Relaxed structures from a DFT study of interstitial H near the interface of SiO2 on Si0.75Ge0.25(001) strained to Si

They can include metastable forms and reference structures, such as a clean host or a free molecule. Learned potentials proposed many of the starting structures, and made any amorphous part.

A periodic cell (Ge40H13O138Si226, charge +1), relaxed in HSE06:
417
Lattice="10.8886 10.8886 0 -10.8886 10.8886 0 0.5327 0.1803 30.2467" pbc="T T T"
O -8.059 8.191 0.174
O 2.829 8.19 0.174
O -2.551 2.707 0.273
O -2.551 13.595 0.273
Si 1.671 7.095 0.604
Si -6.937 9.312 0.637
Si 3.948 9.313 0.639
Si -6.47 15.011 0.634
Si 4.419 15.01 0.634
Si 1.673 17.983 0.603
Si -1.729 9.103 0.75
Si -9.596 12.154 0.71
Si 1.292 12.153 0.711
Si -1.434 3.775 0.848
Si -3.419 7.37 0.776
Si -3.628 12.448 0.767
Si 7.26 12.449 0.766
Si -1.434 14.662 0.848
Si -3.419 18.258 0.777
Si -1.728 19.992 0.75
Si 2.833 5.418 1.854
Si -5.291 8.198 1.948
Si 5.595 8.196 1.947
Si 2.836 16.306 1.854
Si -2.557 5.517 1.983
Si 0.103 8.197 1.971
Si -8.052 10.917 1.973
Si 2.829 10.914 1.978
Si -5.203 13.649 2.05
Si 5.688 13.65 2.049
Si -2.558 16.403 1.982
Si 0.106 19.087 1.969
Si -2.584 10.844 2.097
Si 8.308 10.846 2.097
Si 0.071 2.606 2.176
Si 0.069 13.491 2.178
Si 1.521 4.067 3.315
Si -6.67 6.776 3.259
Si 4.215 6.777 3.26
Si -9.398 9.54 3.337
Si 1.477 9.543 3.344
Si -6.67 12.29 3.321
Si 4.217 12.291 3.314
Si 1.522 14.953 3.312
Si -3.885 4.142 3.394
Si -1.18 6.804 3.378
Si -4.022 9.547 3.405
Si 6.87 9.544 3.4
Si -3.883 15.025 3.393
Si -1.174 17.688 3.373
Si -1.263 12.166 3.511
Si 9.63 12.168 3.511
Si -8.002 8.167 4.656
Si -2.583 8.184 4.711
Si 2.873 8.162 4.654
Si -8.004 13.645 4.715
Si 2.886 13.642 4.711
Ge -5.349 16.324 4.733
Ge 5.548 16.337 4.738
Si -2.578 19.07 4.702
Si -2.564 2.755 4.772
Ge 0.154 5.406 4.752
Ge 0.129 10.814 4.832
Ge -5.37 10.911 4.779
Ge 5.519 10.91 4.767
Si -2.571 13.634 4.775
Ge 0.158 16.292 4.751
Ge 0.153 21.712 4.819
Ge -3.939 6.839 6.145
Ge 1.54 6.826 6.131
Si -6.721 9.502 6.131
Si 4.16 9.507 6.114
Ge 1.521 12.279 6.142
Si 4.203 14.969 6.142
Ge -3.924 17.704 6.128
Ge 1.555 17.708 6.122
Si -1.216 4.06 6.17
Si -1.273 9.478 6.186
Ge -9.361 12.281 6.153
Ge -3.953 12.292 6.173
Ge 6.933 12.295 6.156
Si -1.211 14.937 6.161
Si -6.688 14.966 6.154
Si -1.237 20.353 6.158
Si -2.572 5.429 7.513
Si 2.873 5.439 7.541
Si 0.114 8.149 7.525
Si -5.341 8.198 7.525
Si 5.511 8.152 7.488
Si 2.836 10.849 7.517
Si -8.03 10.868 7.527
Si -2.591 10.88 7.544
Si 8.353 10.907 7.492
Si -5.336 13.643 7.545
Si 5.574 13.663 7.534
Si -2.567 16.296 7.513
Si 2.887 16.327 7.541
Si 0.139 19.033 7.521
Si 0.129 2.729 7.554
Si 0.13 13.608 7.555
Si 7.116 9.337 8.699
Si 4.146 12.312 8.803
Si 1.518 4.065 8.893
Si -1.238 6.794 8.877
Si 4.2 6.819 8.919
Si -3.968 9.533 8.891
Si 1.47 9.508 8.882
Si -6.699 12.27 8.864
Si -1.253 12.26 8.91
Si 9.649 12.262 8.921
Si 1.526 14.949 8.882
Si -3.928 14.96 8.89
Si 6.959 14.983 8.895
Si -1.184 17.632 8.855
Si 4.208 17.724 8.904
Si 1.493 20.395 8.876
H 6.434 10.159 9.85
Si -2.594 8.16 10.219
Si -2.517 18.97 10.224
Ge 0.118 5.409 10.266
Si 2.831 8.192 10.271
Ge -5.358 10.914 10.265
Ge 0.103 10.86 10.287
Si -8.004 13.621 10.266
Si -2.59 13.629 10.295
Si 2.875 13.633 10.282
Si 8.3 13.645 10.287
Ge -5.307 16.315 10.279
Ge 0.146 16.273 10.279
Ge 5.58 16.338 10.285
Si 2.853 19.086 10.278
Ge 0.125 21.747 10.282
Ge 5.272 11.174 10.515
Si -1.294 9.475 11.638
Si 9.607 9.479 11.625
Si -1.232 4.07 11.699
Ge -3.912 6.835 11.7
Ge 1.507 6.788 11.688
Si 4.089 9.538 11.744
Si -6.724 9.572 11.673
Ge -9.351 12.257 11.676
Ge -4 12.304 11.709
Ge 1.52 12.254 11.68
Si -6.668 14.952 11.682
Si -1.235 14.952 11.696
Si 4.223 14.971 11.687
Ge -3.917 17.707 11.688
Ge 1.515 17.686 11.683
Ge 6.918 12.389 11.792
Si 0.147 2.717 13.035
Si 0.039 8.114 13.012
Si -5.342 8.241 12.994
Si 5.561 8.238 12.996
Si -2.663 10.818 12.985
Si 8.224 10.806 12.985
Si 0.141 13.609 13.045
Si 0.042 19.003 13.011
Si -2.557 5.432 13.096
Si 2.917 5.42 13.064
Si -8.029 10.901 13.13
Si -2.555 16.315 13.094
Si 2.913 16.321 13.074
Si 2.815 10.914 13.178
Si -5.361 13.675 13.163
Si 5.512 13.728 13.216
Si -1.284 12.176 14.244
Si 9.608 12.177 14.236
Si 1.397 9.43 14.344
Si 1.422 20.328 14.315
Si 1.552 4.048 14.398
Si 4.262 6.883 14.36
Si -4.015 9.528 14.42
Si 6.872 9.529 14.428
Si 1.551 14.94 14.4
Si 4.263 17.781 14.371
Si -1.252 6.806 14.492
Si -3.918 15.023 14.497
Si 6.977 15.054 14.529
Si -1.253 17.695 14.488
Si -6.717 12.31 14.554
Si 4.166 12.318 14.576
Si -0.006 10.767 15.603
Si 10.895 10.76 15.584
Si 2.808 8.156 15.7
Si -2.518 13.536 15.687
Si 8.374 13.537 15.684
Si 2.804 19.051 15.702
Ge 0.201 5.411 15.793
Ge 5.769 5.752 15.838
Si -2.633 8.221 15.802
Si 8.256 8.216 15.803
Ge 0.2 16.304 15.795
Si 3.01 2.969 15.943
Ge -5.122 5.772 15.861
Ge -5.316 10.918 15.894
Ge 5.572 10.92 15.902
Si 3.004 13.87 15.956
O 1.057 0.9 16.299
O 1.057 11.793 16.306
Si -0.817 3.623 16.959
Si -0.824 14.519 16.96
Si 4.197 4.607 17.073
Si 1.805 6.573 17.109
Si -6.934 9.62 17.093
Si 3.956 9.613 17.094
Si -1.492 9.763 17.091
Si 9.405 9.761 17.08
Si -3.602 12.058 17.139
Si 7.295 12.061 17.138
Si 4.198 15.503 17.084
Si 1.804 17.467 17.111
Si 0.8 2.017 17.445
O 2.308 2.629 17.441
Si 0.793 12.913 17.449
O 2.299 13.529 17.45
Ge -3.953 7.2 17.52
Ge 6.929 7.185 17.509
O 3.015 5.606 17.634
O -2.539 10.911 17.637
O 8.363 10.914 17.626
O 3.012 16.499 17.64
H 3.016 10.546 17.771
H -7.87 10.552 17.775
H -1.272 4.008 18.305
O -5.873 14.882 18.333
H -1.275 14.909 18.306
O 5.013 14.876 18.341
O 1.086 7.226 18.409
O -0.913 8.965 18.398
O -4.094 12.924 18.426
O 6.8 12.924 18.425
O 1.084 18.113 18.414
O -0.908 19.857 18.39
Si -5.559 8.586 18.626
Si 5.332 8.578 18.625
O 0.297 1.241 18.768
O 0.29 12.136 18.771
O -3.35 4.489 19.143
Si -4.579 14.309 19.102
Si 6.313 14.309 19.103
O -1.301 6.428 19.192
Si -0.264 7.685 19.158
O -3.352 15.376 19.151
O -1.307 17.323 19.192
Si -0.266 18.577 19.158
Si -2.877 6.033 19.392
Si -2.881 16.922 19.391
O -4.972 9.881 19.46
O 5.921 9.874 19.456
O -6.135 7.556 19.77
O 4.758 7.55 19.771
Si 0.025 1.269 20.358
Si 0.025 12.159 20.362
O 0.159 8.169 20.637
O -5.064 14.009 20.594
O 5.837 14.007 20.597
O 0.155 19.063 20.637
O -1.559 12.103 20.738
O 9.329 12.1 20.731
O 0.665 2.639 20.888
O 0.671 13.524 20.894
O -3.133 6.326 20.977
Si -5.255 10.432 20.962
Si 5.635 10.43 20.957
O -10.192 10.809 20.966
O 0.696 10.806 20.962
O -6.251 11.695 21.024
O 4.641 11.697 21.014
O -3.141 17.222 20.974
O -7.642 13.878 21.245
O 3.255 13.882 21.241
Si -6.318 7.691 21.379
Si 4.57 7.691 21.38
Si -6.186 13.251 21.465
Si 4.709 13.25 21.463
O 1.591 4.993 21.641
Si 0.041 9.465 21.596
O -3.852 10.917 21.566
O 7.038 10.914 21.561
O 1.593 15.879 21.645
Si 0.043 20.357 21.599
O 3.049 7.285 21.73
O 3.05 18.172 21.731
Si 1.773 3.374 21.795
O -5.952 9.219 21.786
O 4.933 9.221 21.781
O -1.539 9.733 21.838
O 9.351 9.736 21.844
Si -2.298 11.161 21.843
Si 8.591 11.162 21.84
Si 1.781 14.26 21.797
O -5.349 6.702 22.197
O 5.538 6.707 22.206
Si -3.861 6.124 22.416
Si -3.863 17.017 22.416
Si 2.331 6.099 22.56
Si 2.332 16.987 22.562
O -3.908 4.569 22.877
O -3.908 15.46 22.873
O 0.774 9.187 22.996
O -5.682 13.437 22.99
O 5.21 13.432 22.99
O 0.778 20.075 22.997
O 1.502 2.845 23.291
O -2.153 11.847 23.288
O 8.73 11.853 23.283
O 1.52 13.725 23.292
O 3.469 5.273 23.357
O 3.472 16.163 23.359
O -3.16 6.972 23.603
O -3.156 17.86 23.602
O 1.339 6.727 23.658
O 1.34 17.615 23.66
Si -4.689 14.402 23.83
Si 6.199 14.4 23.832
H 1.946 3.25 24.04
H 1.96 14.134 24.041
Si 0.666 8.097 24.178
Si 0.668 18.986 24.179
O -0.862 7.779 24.502
O -0.861 18.671 24.503
Si -2.804 12.106 24.733
Si 8.086 12.107 24.732
O -3.686 13.459 24.667
O 7.201 13.458 24.673
Si 3.916 5.129 24.89
Si -2.294 7.239 24.942
O 5.328 15.248 24.899
O -5.559 15.252 24.897
Si 3.916 16.016 24.893
Si -2.292 18.128 24.943
O -3.709 10.817 25.16
O 7.184 10.816 25.162
O 2.739 4.22 25.546
O 1.374 8.663 25.494
O 2.738 15.107 25.547
O 1.376 19.552 25.495
O 4.051 6.577 25.573
O 4.051 17.463 25.578
O 9.316 12.346 25.75
O -2.142 5.84 25.758
O -1.578 12.345 25.756
O -2.139 16.729 25.758
O -2.935 8.383 25.901
O 7.953 8.382 25.902
O -5.449 8.833 25.964
O 5.439 8.834 25.962
H -8.046 10.629 26.111
H 2.841 10.629 26.107
Si -4.009 9.569 26.156
Si 6.88 9.568 26.157
O 0.76 2.695 26.397
O 0.759 13.582 26.397
Si -6.347 7.669 26.663
Si 4.54 7.67 26.66
Si -8.738 9.461 26.664
Si 2.149 9.462 26.661
Si 2.032 3.578 26.847
Si 2.031 14.466 26.847
Si -0.734 2.247 26.871
Si -0.735 13.136 26.874
O -1.524 3.626 27.219
Si -1.91 5.205 27.227
O -1.523 14.516 27.221
Si -1.91 16.095 27.228
O -7.644 8.414 27.285
O 3.244 8.414 27.282
O -7.767 13.529 27.576
O 3.121 13.529 27.577
O -3.97 10.199 27.656
O 6.915 10.197 27.657
O -5.585 15.05 27.663
O 5.303 15.051 27.664
O 1.621 4.788 27.823
O -5.495 6.843 27.778
O 5.391 6.843 27.775
O 1.09 9.971 27.778
O 1.62 15.675 27.823
O 1.091 20.858 27.78
O -0.704 6.04 27.944
O -0.704 16.93 27.947
O -5.524 12.351 27.999
O 5.365 12.351 27.998
O -3.282 5.381 28.055
O -0.543 12.085 28.1
O 10.345 12.082 28.097
O -3.283 16.272 28.054
Si -6.321 13.729 28.258
Si 4.568 13.729 28.258
Si -4.862 16.348 28.333
Si 6.028 16.348 28.334
Si -4.732 11.135 28.729
Si 6.155 11.135 28.73
Si 0.583 5.54 28.796
Si 0.133 10.778 28.796
Si 11.021 10.778 28.796
Si 0.583 16.429 28.797
O -0.964 9.753 29.421
O 9.923 9.753 29.421
O 1.396 6.732 29.523
O 1.398 17.62 29.523
H -3.166 7.305 29.591
O -5.771 10.206 29.555
O 5.115 10.211 29.559
H -3.167 18.197 29.592
O -3.663 11.835 29.709
O 7.226 11.835 29.709
O -6.486 14.04 29.841
O 4.405 14.038 29.841
O 0.032 4.476 29.868
O 0.032 15.364 29.87
O -5.108 16.262 29.94
O 5.782 16.261 29.942
H 2.379 2.384 29.982
H 2.382 13.273 29.986
O -9.937 11.245 30.105
O 0.956 11.243 30.103

A periodic cell (Ge40H13O138Si226, net moment 1 μB), relaxed in HSE06:
417
Lattice="10.8886 10.8886 0 -10.8886 10.8886 0 0.5327 0.1803 30.2467" pbc="T T T"
O -8.052 8.185 0.168
O 2.83 8.188 0.17
O -2.55 2.705 0.272
O -2.544 13.586 0.266
Si 1.674 7.092 0.606
Si -6.929 9.306 0.634
Si 3.951 9.308 0.643
Si -6.469 15.006 0.635
Si 4.425 15.008 0.639
Si 1.68 17.979 0.605
Si -9.592 12.154 0.71
Si 1.298 12.151 0.718
Si -3.414 7.367 0.781
Si -1.724 9.1 0.756
Si -3.621 12.439 0.763
Si 7.263 12.447 0.772
Si -1.429 14.655 0.846
Si -3.416 18.255 0.777
Si -1.725 19.988 0.752
Si -1.433 3.772 0.851
Si 2.835 5.415 1.855
Si 5.598 8.192 1.949
Si 2.84 16.303 1.859
Si -2.555 5.513 1.989
Si -5.288 8.193 1.952
Si 0.108 8.194 1.976
Si -8.042 10.915 1.963
Si 2.834 10.909 1.984
Si -5.198 13.636 2.039
Si -2.552 16.397 1.978
Si 0.112 19.082 1.967
Si -2.578 10.841 2.102
Si 8.311 10.842 2.099
Si 5.691 13.647 2.055
Si 0.073 2.602 2.177
Si 0.073 13.489 2.182
Si 1.523 4.064 3.316
Si -6.664 6.771 3.266
Si 4.219 6.771 3.26
Si -9.384 9.538 3.324
Si -6.666 12.286 3.319
Si 4.222 12.285 3.323
Si 1.526 14.949 3.318
Si -3.881 4.137 3.4
Si -1.177 6.801 3.383
Si -4.018 9.544 3.408
Si 1.484 9.538 3.35
Si 6.874 9.54 3.403
Si -3.878 15.008 3.378
Si -1.171 17.684 3.371
Si -1.257 12.161 3.518
Si 9.635 12.163 3.514
Si -8 8.163 4.656
Si -2.58 8.181 4.716
Si 2.883 8.16 4.66
Si -8.001 13.641 4.714
Si 2.89 13.637 4.718
Ge -5.34 16.304 4.714
Ge 5.55 16.329 4.747
Si -2.574 19.063 4.703
Si -2.563 2.747 4.777
Ge 0.158 5.403 4.757
Ge 0.139 10.813 4.84
Ge -5.368 10.908 4.78
Ge 5.526 10.905 4.777
Si -2.567 13.632 4.776
Ge 0.16 16.291 4.754
Ge 0.166 21.698 4.807
Ge -3.936 6.835 6.149
Ge 1.545 6.825 6.134
Si -6.721 9.5 6.132
Si 4.171 9.498 6.128
Ge -9.362 12.276 6.148
Si -6.685 14.964 6.149
Ge -3.927 17.683 6.109
Ge 1.555 17.71 6.127
Si -1.228 20.353 6.149
Si -1.215 4.055 6.172
Si -1.269 9.476 6.19
Ge -3.952 12.292 6.174
Ge 1.531 12.273 6.155
Ge 6.94 12.29 6.17
Si -1.21 14.936 6.166
Si 4.206 14.961 6.155
Si -2.572 5.423 7.519
Si 2.882 5.441 7.542
Si 0.12 8.15 7.53
Si 5.543 8.134 7.466
Si -5.342 8.195 7.527
Si -8.031 10.867 7.527
Si -2.588 10.88 7.546
Si 2.857 10.853 7.531
Si 8.371 10.889 7.477
Si -5.335 13.645 7.545
Si 5.567 13.646 7.549
Si -2.566 16.3 7.512
Si 2.883 16.323 7.544
Si 0.132 19.032 7.522
Si 0.131 2.724 7.555
Si 0.133 13.609 7.557
Si 7.16 9.302 8.645
Si 4.136 12.323 8.842
Si 1.521 4.066 8.888
Si -1.236 6.792 8.878
Si 4.209 6.834 8.909
Si -3.967 9.532 8.891
Si 1.479 9.51 8.884
Si -6.701 12.271 8.862
Si -1.252 12.261 8.912
Si 9.641 12.26 8.913
Si -3.927 14.964 8.888
Si 1.515 14.957 8.89
Si 6.957 14.975 8.897
Si -1.2 17.645 8.864
Si 4.205 17.722 8.905
Si 1.491 20.394 8.874
H 6.313 10.193 9.669
Si -2.594 8.159 10.22
Si -2.528 18.983 10.215
Ge 0.121 5.408 10.267
Si 2.845 8.201 10.274
Ge -5.36 10.914 10.264
Ge 0.106 10.862 10.288
Si -8.005 13.623 10.266
Si -2.59 13.632 10.294
Si 2.861 13.643 10.28
Si 8.296 13.636 10.29
Ge -5.306 16.325 10.276
Ge 0.133 16.281 10.271
Ge 5.576 16.333 10.286
Si 2.849 19.086 10.276
Ge 0.116 21.746 10.277
Ge 5.255 11.191 10.548
Si -1.294 9.477 11.637
Si 9.596 9.482 11.624
Si -1.237 4.069 11.695
Ge -3.917 6.833 11.697
Ge 1.511 6.796 11.682
Ge 6.969 6.835 11.687
Si -6.728 9.573 11.671
Ge -9.359 12.257 11.67
Ge -4.002 12.307 11.707
Ge 1.52 12.259 11.683
Si -6.668 14.959 11.677
Si -1.239 14.958 11.695
Si 4.216 14.967 11.688
Ge 1.509 17.685 11.68
Si 4.081 9.564 11.753
Ge 6.903 12.391 11.794
Si 0.142 2.718 13.033
Si 0.037 8.116 13.012
Si -5.345 8.242 12.992
Si 5.547 8.246 12.99
Si -2.665 10.82 12.984
Si 8.22 10.814 12.981
Si 0.133 13.611 13.043
Si 0.037 19.008 13.004
Si -2.563 5.43 13.094
Si 2.914 5.426 13.062
Si -8.035 10.904 13.126
Si -2.563 16.321 13.088
Si 2.91 16.323 13.07
Si 2.802 10.911 13.184
Si -5.365 13.679 13.159
Si 5.512 13.727 13.214
Si -1.291 12.181 14.247
Si 9.603 12.18 14.237
Si 1.415 20.33 14.312
Si 1.548 4.051 14.393
Si 4.255 6.893 14.359
Si 1.38 9.438 14.353
Si -4.019 9.53 14.418
Si 6.866 9.533 14.421
Si 1.547 14.942 14.396
Si 4.257 17.785 14.37
Si -1.258 6.807 14.488
Si -3.923 15.027 14.494
Si 6.967 15.059 14.53
Si -1.258 17.699 14.482
Si -6.723 12.314 14.55
Si 4.159 12.32 14.571
Si -0.022 10.769 15.61
Si 10.889 10.763 15.582
Si 2.798 8.162 15.701
Si -2.527 13.54 15.688
Si 8.368 13.542 15.683
Si 2.798 19.056 15.701
Ge 0.196 5.414 15.79
Ge 5.76 5.755 15.835
Si -2.634 8.226 15.801
Si 8.25 8.221 15.797
Ge 0.194 16.307 15.789
Si 3.006 2.975 15.94
Ge -5.126 5.779 15.861
Ge -5.323 10.921 15.89
Ge 5.567 10.923 15.898
Si 3.001 13.873 15.951
O 1.056 0.895 16.306
O 1.047 11.792 16.313
Si -0.821 3.626 16.956
Si -0.83 14.524 16.956
Si 4.19 4.613 17.072
Si 1.799 6.577 17.106
Si -6.938 9.622 17.093
Si 3.952 9.616 17.093
Si -1.505 9.77 17.097
Si 9.398 9.764 17.076
Si -3.613 12.061 17.139
Si 7.288 12.062 17.133
Si 4.192 15.508 17.079
Si 1.798 17.469 17.106
Si 0.796 2.021 17.442
O 2.304 2.632 17.439
Si 0.788 12.92 17.446
O 2.294 13.534 17.447
Ge -3.958 7.206 17.517
Ge 6.925 7.187 17.502
O 3.006 5.609 17.638
O -2.557 10.912 17.649
O 8.357 10.918 17.627
O 3.007 16.503 17.641
H 3.017 10.545 17.784
H -7.87 10.553 17.785
H -1.268 4.01 18.306
O -5.884 14.888 18.338
H -1.276 14.911 18.305
O 5.004 14.879 18.34
O 1.078 7.229 18.409
O -0.925 8.97 18.406
O -4.108 12.926 18.429
O 6.794 12.924 18.425
O 1.079 18.115 18.412
O -0.914 19.861 18.391
Si -5.56 8.59 18.625
Si 5.33 8.577 18.62
O 0.297 1.251 18.772
O 0.288 12.148 18.775
O -3.357 4.491 19.142
Si -4.589 14.314 19.101
Si 6.306 14.311 19.097
O -1.307 6.429 19.193
Si -0.272 7.687 19.156
O -3.36 15.378 19.154
O -1.312 17.326 19.194
Si -0.272 18.579 19.152
Si -2.885 6.037 19.385
Si -2.888 16.925 19.386
O -4.976 9.883 19.466
O 5.922 9.871 19.458
O -6.135 7.56 19.773
O 4.758 7.55 19.772
Si 0.021 1.271 20.359
Si 0.019 12.162 20.362
O 0.152 8.169 20.638
O -5.071 14.014 20.596
O 5.831 14.011 20.594
O 0.151 19.063 20.634
O -1.566 12.103 20.736
O 9.324 12.099 20.731
O 0.656 2.639 20.902
O 0.662 13.524 20.908
O -3.14 6.328 20.973
Si -5.26 10.433 20.966
Si 5.633 10.429 20.955
O -10.196 10.811 20.966
O 0.689 10.807 20.962
O -6.257 11.697 21.03
O 4.64 11.696 21.014
O -3.143 17.222 20.974
O 3.249 13.877 21.245
O -7.649 13.877 21.253
Si -6.319 7.693 21.381
Si 4.57 7.691 21.378
Si -6.191 13.253 21.467
Si 4.706 13.25 21.46
O 1.586 4.993 21.647
Si 0.036 9.466 21.594
O -3.857 10.919 21.573
O 7.034 10.912 21.565
O 1.592 15.879 21.646
Si 0.039 20.356 21.595
O 3.049 7.282 21.729
O 3.049 18.173 21.733
Si 1.767 3.374 21.802
O -5.956 9.221 21.793
O 4.929 9.222 21.783
O -1.544 9.734 21.841
O 9.348 9.735 21.845
Si -2.302 11.162 21.843
Si 8.588 11.16 21.84
Si 1.777 14.26 21.802
O -5.351 6.705 22.204
O 5.537 6.709 22.209
Si -3.863 6.125 22.413
Si -3.863 17.017 22.416
Si 2.332 6.099 22.56
Si 2.332 16.987 22.562
O -3.908 4.569 22.874
O -3.91 15.461 22.875
O 0.772 9.188 22.993
O -5.685 13.438 22.992
O 5.21 13.432 22.987
O 0.777 20.074 22.992
O 1.499 2.847 23.301
O -2.152 11.852 23.286
O 8.73 11.851 23.283
O 1.519 13.732 23.301
O 3.47 5.272 23.356
O 3.471 16.162 23.359
O -3.154 6.969 23.598
O -3.154 17.859 23.603
O 1.344 6.729 23.661
O 1.339 17.614 23.66
Si -4.691 14.402 23.831
Si 6.2 14.399 23.829
H 1.943 3.256 24.048
H 1.964 14.143 24.046
Si 0.668 8.099 24.176
Si 0.669 18.987 24.176
O -0.858 7.777 24.502
O -0.86 18.674 24.503
Si -2.804 12.106 24.731
Si 8.087 12.106 24.731
O -3.688 13.457 24.668
O 7.202 13.457 24.67
Si 3.915 5.13 24.89
Si -2.291 7.235 24.939
O 5.33 15.247 24.897
O -5.56 15.252 24.899
Si 3.917 16.013 24.892
Si -2.291 18.128 24.943
O -3.707 10.814 25.152
O 7.185 10.816 25.163
O 2.737 4.225 25.547
O 1.377 8.67 25.49
O 2.741 15.1 25.544
O 1.381 19.555 25.489
O 4.052 6.58 25.568
O 4.05 17.46 25.578
O 9.319 12.346 25.747
O -2.139 5.837 25.754
O -1.577 12.345 25.754
O -2.133 16.73 25.758
O -2.934 8.38 25.895
O 7.954 8.382 25.902
O -5.447 8.829 25.959
O 5.441 8.834 25.964
Si -4.007 9.566 26.15
H -8.041 10.629 26.11
H 2.848 10.629 26.112
Si 6.881 9.569 26.16
O 0.762 2.695 26.396
O 0.762 13.576 26.397
Si -6.345 7.666 26.662
Si 4.542 7.668 26.66
Si -8.735 9.461 26.662
Si 2.152 9.462 26.663
Si 2.036 3.576 26.849
Si 2.034 14.462 26.847
Si -0.732 2.245 26.871
Si -0.733 13.132 26.874
O -1.523 3.624 27.215
Si -1.906 5.203 27.224
O -1.519 14.515 27.216
Si -1.906 16.093 27.228
O -7.642 8.412 27.281
O 3.244 8.41 27.28
O -3.965 10.197 27.646
O -7.759 13.523 27.565
O 3.125 13.528 27.578
O 6.918 10.197 27.659
O -5.579 15.044 27.659
O 5.308 15.048 27.662
O 1.627 4.781 27.83
O -5.492 6.84 27.774
O 5.393 6.837 27.77
O 1.091 9.97 27.776
O 1.62 15.676 27.814
O 1.091 20.858 27.774
O -0.696 6.037 27.934
O -0.701 16.927 27.949
O -3.278 5.382 28.05
O -5.519 12.345 28.001
O 5.367 12.348 27.997
O -3.281 16.269 28.049
O -0.544 12.079 28.097
O 10.346 12.079 28.093
Si -6.316 13.724 28.256
Si 4.573 13.727 28.26
Si -4.86 16.343 28.332
Si 6.031 16.345 28.334
Si -4.724 11.128 28.727
Si 6.156 11.134 28.735
Si 0.586 5.538 28.798
Si 0.136 10.776 28.799
Si 11.023 10.776 28.796
Si 0.587 16.423 28.798
O -0.959 9.75 29.425
O 9.927 9.751 29.42
O 1.397 6.732 29.522
O -5.759 10.191 29.547
O 1.406 17.612 29.522
H -3.161 7.305 29.595
O 5.115 10.208 29.559
H -3.165 18.195 29.592
O -3.647 11.824 29.7
O 7.227 11.837 29.71
O -6.488 14.039 29.835
O 4.411 14.038 29.841
O 0.025 4.476 29.865
O 0.038 15.351 29.863
O -5.107 16.257 29.937
O 5.787 16.258 29.94
H 2.376 2.385 29.978
H 2.39 13.271 29.995
O -9.929 11.244 30.098
O 0.964 11.246 30.099
